Relaxed structures: Si0.875Sn0.125/Si0.90625Ge0.09375 on Si(001)

Each layer is strained to the substrate's lattice, and an alloy is one quasirandom cell.

A superlattice of the two layers (Ge3Si88Sn5), relaxed in r2SCAN:
96
Lattice="7.682 0 0 0 7.682 0 0 0 33.3969" pbc="T T T"
Si 3.867 3.837 0.735
Si 7.662 3.875 0.701
Si 7.677 7.638 0.723
Si 3.855 7.676 0.757
Si 1.907 3.87 2.032
Si 5.783 3.855 2.125
Si 1.908 7.641 2.093
Si 5.783 7.654 2.128
Si 1.806 1.945 3.331
Si 5.883 1.914 3.45
Si 1.937 5.719 3.483
Si 5.754 5.753 3.544
Si 0.064 1.941 4.864
Sn 3.789 1.938 4.872
Si 0.033 5.732 4.857
Si 3.816 5.72 4.928
Si 0.148 7.664 6.168
Si 0.04 3.853 6.283
Si 3.686 7.571 6.326
Si 3.825 3.923 6.441
Sn 5.803 0.064 7.655
Si 5.816 3.798 7.67
Si 1.885 3.878 7.778
Si 1.865 7.635 7.767
Si 1.81 1.917 9.078
Si 5.894 2.049 9.176
Si 1.891 5.758 9.229
Sn 5.758 5.664 9.355
Sn 3.824 1.946 10.625
Si 0.039 1.953 10.623
Si 0.141 5.754 10.749
Si 3.677 5.75 10.772
Si 0.026 0.014 12.027
Si 0.058 3.847 12.069
Si 3.783 3.928 12.211
Si 3.81 7.606 12.169
Si 5.803 3.887 13.435
Si 5.803 7.645 13.434
Si 1.873 0 13.496
Si 1.874 3.852 13.551
Si 5.873 1.925 14.732
Si 1.801 1.912 14.834
Si 1.886 5.779 14.911
Si 5.792 5.766 14.878
Si 3.847 5.769 16.249
Sn 3.866 1.92 16.266
Si 7.65 1.92 16.257
Si 7.67 5.769 16.294
Si 7.668 3.84 17.646
Si 7.662 0.007 17.651
Si 3.847 3.967 17.737
Si 3.854 7.562 17.743
Si 1.898 3.861 19.041
Si 1.898 7.666 19.033
Si 5.778 3.869 19.063
Si 5.778 7.658 19.073
Si 1.925 1.916 20.386
Si 5.753 1.924 20.405
Si 1.886 5.769 20.42
Si 5.791 5.761 20.459
Si 0.005 1.917 21.76
Si 3.833 1.917 21.776
Si 0.013 5.765 21.824
Si 3.825 5.765 21.769
Si 0.031 3.825 23.138
Si 3.808 3.844 23.13
Si 0.006 0.015 23.16
Si 3.833 7.678 23.151
Si 1.919 0.008 24.532
Si 1.919 3.831 24.531
Ge 5.762 3.856 24.507
Si 5.762 7.665 24.509
Si 1.923 1.92 25.911
Ge 5.759 1.892 25.936
Si 1.897 5.76 25.883
Si 5.787 5.784 25.904
Si 0.032 1.916 27.307
Si 3.809 1.916 27.307
Si 0.008 5.763 27.283
Ge 3.836 5.763 27.284
Si 3.828 0.022 28.682
Si 0.008 3.842 28.66
Si 3.836 3.815 28.677
Si 0.015 7.677 28.664
Si 5.763 0.007 30.014
Si 1.921 3.836 30.043
Si 5.764 3.828 30.024
Si 1.921 7.681 30.052
Si 1.916 1.918 31.421
Si 5.771 1.911 31.401
Si 1.934 5.757 31.404
Si 5.75 5.764 31.364
Si 7.667 5.762 32.715
Si 3.853 1.912 32.773
Si 7.675 1.911 32.789
Si 3.859 5.762 32.771
